Relaxed structures: P3121 BiPO4(0001) on Fd-3m Ge(111)

2 cells of BiPO4(0001) on 6 of Ge(111), with [1-210] along [1-21]; the film is strained by −0.3% and −0.3% in the plane and +0.3% along its normal. The learned potential PET-MAD placed the film on the substrate, for up to three pairs of terminations. DFT then relaxed up to 6 Å on each side of the interface, with the rest of the substrate held and the rest of the film rigid, and the same atoms of each slab alone.

The interface (18 Bi, 84 Ge, 6 H, 72 O and 18 P atoms), relaxed in r2SCAN+rVV10:
198
Lattice="0 6.9296 0 -12.0024 0 0 0 0 56" pbc="T T F"
H -9.992 1.156 6.621
H -5.991 1.156 6.621
H -1.99 1.156 6.621
H -11.992 4.621 6.621
H -7.991 4.621 6.621
H -3.99 4.621 6.621
Ge -9.993 1.157 8.163
Ge -5.992 1.157 8.163
Ge -1.992 1.157 8.163
Ge -11.994 4.622 8.163
Ge -7.993 4.622 8.163
Ge -3.992 4.622 8.163
Ge -11.994 2.312 8.942
Ge -7.994 2.312 8.942
Ge -3.993 2.312 8.942
Ge -9.994 5.776 8.942
Ge -5.993 5.776 8.942
Ge -1.992 5.776 8.942
Ge -11.995 2.311 11.387
Ge -7.994 2.311 11.387
Ge -3.993 2.311 11.387
Ge -9.994 5.775 11.387
Ge -5.994 5.775 11.387
Ge -1.993 5.775 11.387
Ge -11.995 0.001 12.209
Ge -7.995 0.001 12.209
Ge -3.994 0.001 12.209
Ge -9.995 3.465 12.209
Ge -5.994 3.465 12.209
Ge -1.994 3.465 12.209
Ge -8.002 0 14.658
Ge -4.001 0 14.658
Ge 0 0 14.658
Ge -10.002 3.465 14.658
Ge -6.001 3.465 14.658
Ge -2 3.465 14.658
Ge -10.002 1.155 15.475
Ge -6.001 1.155 15.475
Ge -2 1.155 15.475
Ge -8.002 4.62 15.475
Ge -4.001 4.62 15.475
Ge 0 4.62 15.475
Ge -10.002 1.155 17.925
Ge -6.001 1.155 17.925
Ge -2 1.155 17.925
Ge -8.002 4.62 17.925
Ge -4.001 4.62 17.925
Ge 0 4.62 17.925
Ge -8.002 2.31 18.742
Ge -4.001 2.31 18.742
Ge 0 2.31 18.742
Ge -10.002 5.775 18.742
Ge -6.001 5.775 18.742
Ge -2 5.775 18.742
Ge -8.002 2.31 21.192
Ge -4.001 2.31 21.192
Ge 0 2.31 21.192
Ge -10.002 5.775 21.192
Ge -6.001 5.775 21.192
Ge -2 5.775 21.192
Ge -8.002 0 22.008
Ge -4.001 0 22.008
Ge 0 0 22.008
Ge -10.002 3.465 22.008
Ge -6.001 3.465 22.008
Ge -2 3.465 22.008
Ge -6.023 3.449 24.439
Ge -3.991 6.925 24.439
Ge -8.015 0.036 24.453
Ge -1.971 3.45 24.453
Ge -10.079 3.468 24.493
Ge -0.032 6.924 24.487
Ge -8.043 4.633 25.181
Ge -3.99 4.58 25.157
Ge -10.033 1.139 25.309
Ge -5.974 1.138 25.258
Ge -2.032 1.155 25.322
Ge -0.06 4.649 25.431
Ge -4.063 4.456 27.562
Ge -8.188 4.683 27.608
Ge -5.869 1.231 27.705
Ge -10.011 1.09 27.762
Ge -2.161 1.253 27.8
Ge -0.071 4.729 27.983
Ge -5.995 5.759 28.193
Ge -7.95 2.251 28.343
Ge -0.048 2.299 28.447
Ge -2.322 5.844 28.516
Ge -4.052 2.382 28.924
Ge -10.054 5.83 28.943
O -5.629 5.435 30.064
O -0.157 2.086 30.301
O -3.159 6.088 30.255
O -9.905 3.098 30.412
Bi -7.858 3.947 30.468
P -4.485 5.918 31.02
P -11.078 2.639 31.267
O -4.974 0.289 31.681
O -11.639 3.812 32.099
Bi -4.314 2.317 32.151
O -4.364 4.895 32.155
O -10.677 1.537 32.264
Bi -10.73 5.826 32.348
O -6.861 2.876 32.368
O -0.825 6.348 32.437
O -2.373 1.376 32.481
O -8.671 4.516 32.671
P -1.683 0.311 33.332
P -7.726 3.58 33.45
O -2.652 6.363 34.164
O -8.538 2.607 34.317
O -0.838 0.993 34.439
O -4.726 1.481 34.433
O -6.851 4.377 34.433
Bi -4.752 5.815 34.423
Bi -10.811 2.339 34.471
O -10.781 4.891 34.492
O -10.047 0.267 34.649
O -3.977 3.807 34.729
P -4.325 2.518 35.504
P -10.335 5.959 35.518
O -3.093 2.1 36.334
O -9.094 5.564 36.334
Bi -1.695 0.394 36.586
O -9.93 2.699 36.635
O -5.447 2.715 36.555
Bi -7.696 3.859 36.586
O -11.448 6.18 36.555
O -3.929 6.164 36.635
O -0.288 2.105 36.842
O -6.289 5.57 36.842
P -11.053 2.486 37.669
P -5.051 5.95 37.669
O -5.34 0.274 38.51
O -11.341 3.739 38.51
O -10.653 1.41 38.699
O -4.652 4.875 38.699
O -2.449 0.975 38.788
Bi -4.568 2.356 38.757
O -8.45 4.44 38.788
Bi -10.569 5.821 38.757
O -6.738 2.719 38.995
O -0.737 6.184 38.995
P -1.693 0.124 39.824
P -7.694 3.589 39.824
O -8.642 2.729 40.672
O -2.641 6.193 40.672
O -0.949 1 40.849
O -6.95 4.465 40.849
Bi -10.823 2.352 40.899
Bi -4.822 5.817 40.899
O -4.734 1.412 40.955
O -10.736 4.877 40.955
O -10.055 0.275 41.134
O -4.053 3.74 41.134
P -4.332 2.489 41.98
P -10.334 5.954 41.98
O -3.093 2.1 42.798
O -9.094 5.564 42.798
Bi -1.695 0.394 43.049
O -5.447 2.715 43.019
Bi -7.696 3.859 43.049
O -11.448 6.18 43.019
O -9.93 2.699 43.099
O -3.929 6.164 43.099
O -0.288 2.105 43.305
O -6.289 5.57 43.305
P -11.076 2.578 44.117
P -5.059 5.95 44.137
O -11.368 3.856 44.906
O -5.355 0.231 45.019
O -10.672 1.565 45.242
Bi -4.588 2.288 45.231
O -4.663 4.849 45.156
O -2.486 1.009 45.269
O -8.487 4.467 45.261
Bi -10.511 5.845 45.258
O -0.732 6.294 45.329
O -6.788 2.733 45.371
P -1.615 0.212 46.224
P -7.647 3.641 46.268
O -3.4 3.667 47.063
O -0.848 1.119 47.244
O -8.556 2.792 47.158
O -6.797 4.538 47.16
O -2.446 6.276 47.231
Bi -10.625 2.368 47.3
O -11.045 5.1 47.336
Bi -4.833 5.352 47.396
O -9.954 0.342 47.623
O -4.579 1.579 47.62
P -3.85 2.76 48.279
P -10.468 6.036 48.47
Bi -1.716 0.242 49.121
O -2.646 2.262 49.118
O -4.688 3.77 49.084
O -9.465 5.38 49.314
O -11.69 6.581 49.33

The strained slab of P3121 BiPO4(0001) alone (18 Bi, 72 O and 18 P atoms), relaxed in r2SCAN+rVV10:
108
Lattice="0 6.9296 0 -12.0024 0 0 0 0 32" pbc="T T F"
O -0.002 1.838 6.49
O -9.718 2.908 6.639
Bi -7.757 3.759 6.64
O -6.614 5.675 6.641
O -4.605 0.294 6.777
P -11.019 2.437 7.397
P -5.492 6.226 7.541
O -11.494 3.685 8.253
O -4.77 5.085 8.281
Bi -4.583 1.899 8.424
Bi -10.915 5.784 8.421
O -7.011 2.876 8.492
O -8.557 4.701 8.503
O -10.585 1.44 8.555
O -0.978 6.154 8.626
O -6.033 0.22 8.708
O -2.599 1.133 8.711
P -1.801 0.137 9.543
P -7.851 3.732 9.511
O -8.794 2.893 10.34
O -0.88 0.883 10.544
O -6.968 4.458 10.512
O -10.765 5.148 10.508
O -2.698 6.214 10.453
O -4.794 1.405 10.643
Bi -10.986 2.364 10.576
Bi -4.889 5.76 10.586
O -4.085 3.725 10.816
O -9.996 0.49 11.048
P -4.387 2.493 11.668
P -10.357 6.09 11.693
O -3.158 2.084 12.491
O -9.159 5.548 12.491
Bi -1.76 0.378 12.743
O -5.512 2.699 12.712
Bi -7.761 3.843 12.743
O -11.514 6.164 12.712
O -9.995 2.683 12.792
O -3.994 6.148 12.792
O -0.353 2.089 12.999
O -6.354 5.554 12.999
P -11.118 2.47 13.826
P -5.116 5.934 13.826
O -5.405 0.258 14.667
O -11.406 3.723 14.667
O -2.514 0.959 14.945
O -10.718 1.394 14.856
Bi -4.633 2.34 14.914
O -8.515 4.424 14.945
O -4.717 4.859 14.856
Bi -10.634 5.805 14.914
O -6.803 2.703 15.152
O -0.802 6.168 15.152
P -1.758 0.108 15.981
P -7.759 3.573 15.981
O -8.707 2.713 16.829
O -2.706 6.177 16.829
O -1.014 0.984 17.006
O -7.015 4.449 17.006
O -4.799 1.396 17.112
Bi -10.888 2.336 17.056
O -10.801 4.861 17.112
Bi -4.887 5.801 17.056
O -10.12 0.259 17.291
O -4.119 3.724 17.291
P -4.398 2.473 18.137
P -10.399 5.938 18.137
O -3.158 2.084 18.955
O -9.159 5.548 18.955
Bi -1.76 0.378 19.207
O -5.512 2.699 19.176
Bi -7.761 3.843 19.207
O -11.514 6.164 19.176
O -9.995 2.683 19.256
O -3.994 6.148 19.256
O -0.353 2.089 19.463
O -6.354 5.554 19.463
P -11.141 2.562 20.275
P -5.124 5.934 20.294
O -11.433 3.84 21.063
O -5.42 0.215 21.176
O -4.728 4.833 21.313
O -2.551 0.993 21.427
O -10.737 1.549 21.399
Bi -4.653 2.272 21.388
O -8.552 4.451 21.419
Bi -10.577 5.829 21.415
O -6.853 2.717 21.528
O -0.797 6.278 21.486
P -1.68 0.196 22.381
P -7.712 3.625 22.425
O -3.465 3.651 23.22
O -8.621 2.776 23.315
O -6.862 4.522 23.318
O -0.913 1.103 23.401
O -2.512 6.26 23.389
Bi -10.69 2.352 23.457
O -11.11 5.084 23.493
Bi -4.898 5.336 23.553
O -10.019 0.326 23.78
O -4.644 1.563 23.777
P -3.915 2.744 24.436
P -10.533 6.02 24.628
O -4.753 3.754 25.241
Bi -1.781 0.226 25.278
O -2.711 2.246 25.275
O -9.53 5.364 25.471
O -11.755 6.565 25.487
